Relaxed structures from a DFT study of atomic Co adsorbed on Co/Si-terminated CoSi2(110)

They can include metastable forms and reference structures, such as a clean host or a free molecule. Learned potentials proposed many of the starting structures, and made any amorphous part.

A slab (Co31Si60), relaxed in rev-vdW-DF2 with the first 54 atoms held:
91
Lattice="11.3475 0 0 -3.7825 10.6985 0 0 0 22.5" pbc="T T F"
Co 0 0 6
Si 6.935 0.446 6
Si 9.456 1.337 6
Co 5.043 1.783 6
Si 0.63 2.229 6
Si 3.152 3.12 6
Co -1.261 3.566 6
Si 5.674 4.012 6
Si 8.195 4.904 6
Co 3.783 5.349 6
Si -0.63 5.795 6
Si 1.891 6.687 6
Co -2.522 7.132 6
Si 4.413 7.578 6
Si 6.935 8.47 6
Co 2.522 8.915 6
Si -1.891 9.361 6
Si 0.63 10.253 6
Si 1.261 0.446 7.891
Co 8.195 0.892 7.891
Si 3.783 1.337 7.891
Si 6.304 2.229 7.891
Co 1.891 2.675 7.891
Si 8.826 3.12 7.891
Si 0 4.012 7.891
Co 6.935 4.458 7.891
Si 2.522 4.904 7.891
Si 5.043 5.795 7.891
Co 0.63 6.241 7.891
Si 7.565 6.687 7.891
Si -1.261 7.578 7.891
Co 5.674 8.024 7.891
Si 1.261 8.47 7.891
Si 3.782 9.361 7.891
Co -0.63 9.807 7.891
Si 6.304 10.253 7.891
Co 0 0 9.783
Si 6.935 0.446 9.783
Si 9.456 1.337 9.783
Co 5.043 1.783 9.783
Si 0.63 2.229 9.783
Si 3.152 3.12 9.783
Co -1.261 3.566 9.783
Si 5.674 4.012 9.783
Si 8.195 4.904 9.783
Co 3.783 5.349 9.783
Si -0.63 5.795 9.783
Si 1.891 6.687 9.783
Co -2.522 7.132 9.783
Si 4.413 7.578 9.783
Si 6.935 8.47 9.783
Co 2.522 8.915 9.783
Si -1.891 9.361 9.783
Si 0.63 10.253 9.783
Co 8.191 0.884 11.619
Co 6.939 4.465 11.619
Si -1.311 7.565 11.624
Co 5.674 8.024 11.619
Si 1.311 8.483 11.624
Si 1.257 0.435 11.7
Si 3.796 1.333 11.699
Si 6.299 2.232 11.704
Co 1.891 2.675 11.67
Si 8.831 3.117 11.704
Si -0.013 4.017 11.699
Si 2.526 4.914 11.7
Si 5.032 5.791 11.702
Co 0.62 6.258 11.685
Si 7.569 6.694 11.71
Si 3.778 9.354 11.71
Co -0.62 9.789 11.685
Si 6.315 10.257 11.702
Si 6.98 0.445 13.55
Si 0.604 2.22 13.53
Si 3.179 3.129 13.53
Si 8.149 4.905 13.55
Co 0 8.024 13.501
Co 11.341 0 13.579
Si 9.404 1.314 13.56
Co 5.051 1.792 13.576
Co 10.079 3.557 13.576
Si 5.726 4.035 13.56
Co 3.788 5.349 13.579
Si -0.653 5.749 13.616
Si 1.929 6.657 13.618
Co -2.488 7.152 13.558
Si 4.462 7.611 13.557
Si 6.886 8.437 13.557
Co 2.488 8.896 13.558
Si -1.929 9.39 13.618
Si 0.653 10.298 13.616

A slab (Co31Si60, net moment 1.6 μB), relaxed in rev-vdW-DF2 with the first 54 atoms held:
91
Lattice="11.3475 0 0 -3.7825 10.6985 0 0 0 22.5" pbc="T T F"
Co 0 0 6
Si 6.935 0.446 6
Si 9.456 1.337 6
Co 5.043 1.783 6
Si 0.63 2.229 6
Si 3.152 3.12 6
Co -1.261 3.566 6
Si 5.674 4.012 6
Si 8.195 4.904 6
Co 3.783 5.349 6
Si -0.63 5.795 6
Si 1.891 6.687 6
Co -2.522 7.132 6
Si 4.413 7.578 6
Si 6.935 8.47 6
Co 2.522 8.915 6
Si -1.891 9.361 6
Si 0.63 10.253 6
Si 1.261 0.446 7.891
Co 8.195 0.892 7.891
Si 3.783 1.337 7.891
Si 6.304 2.229 7.891
Co 1.891 2.675 7.891
Si 8.826 3.12 7.891
Si 0 4.012 7.891
Co 6.935 4.458 7.891
Si 2.522 4.904 7.891
Si 5.043 5.795 7.891
Co 0.63 6.241 7.891
Si 7.565 6.687 7.891
Si -1.261 7.578 7.891
Co 5.674 8.024 7.891
Si 1.261 8.47 7.891
Si 3.782 9.361 7.891
Co -0.63 9.807 7.891
Si 6.304 10.253 7.891
Co 0 0 9.783
Si 6.935 0.446 9.783
Si 9.456 1.337 9.783
Co 5.043 1.783 9.783
Si 0.63 2.229 9.783
Si 3.152 3.12 9.783
Co -1.261 3.566 9.783
Si 5.674 4.012 9.783
Si 8.195 4.904 9.783
Co 3.783 5.349 9.783
Si -0.63 5.795 9.783
Si 1.891 6.687 9.783
Co -2.522 7.132 9.783
Si 4.413 7.578 9.783
Si 6.935 8.47 9.783
Co 2.522 8.915 9.783
Si -1.891 9.361 9.783
Si 0.63 10.253 9.783
Co 8.194 0.902 11.649
Co 1.889 2.68 11.648
Co 6.943 4.456 11.638
Co 0.622 6.242 11.637
Co 5.676 8.018 11.65
Co -0.629 9.796 11.648
Si 1.255 0.442 11.688
Si 3.784 1.335 11.693
Si 6.28 2.229 11.701
Si 8.841 3.124 11.692
Si -0.012 4.009 11.691
Si 2.53 4.915 11.694
Si 5.035 5.783 11.693
Si 7.578 6.689 11.691
Si -1.276 7.574 11.692
Si 1.285 8.47 11.701
Si 3.78 9.364 11.693
Si 6.31 10.257 11.688
Si 6.937 0.46 13.521
Si 9.484 1.366 13.521
Si 0.591 2.236 13.52
Si 3.14 3.118 13.527
Si 4.422 7.58 13.526
Si 6.976 8.464 13.519
Si -1.916 9.334 13.522
Si 0.626 10.239 13.522
Co 0.001 0 13.554
Co 5.022 1.769 13.574
Co -1.268 3.597 13.592
Si 5.659 4.002 13.572
Si 7.993 4.829 13.581
Co 3.782 5.349 13.557
Si -0.427 5.872 13.583
Si 1.905 6.697 13.573
Co 8.834 7.102 13.593
Co 2.542 8.93 13.574
Co -1.89 5.349 15.101
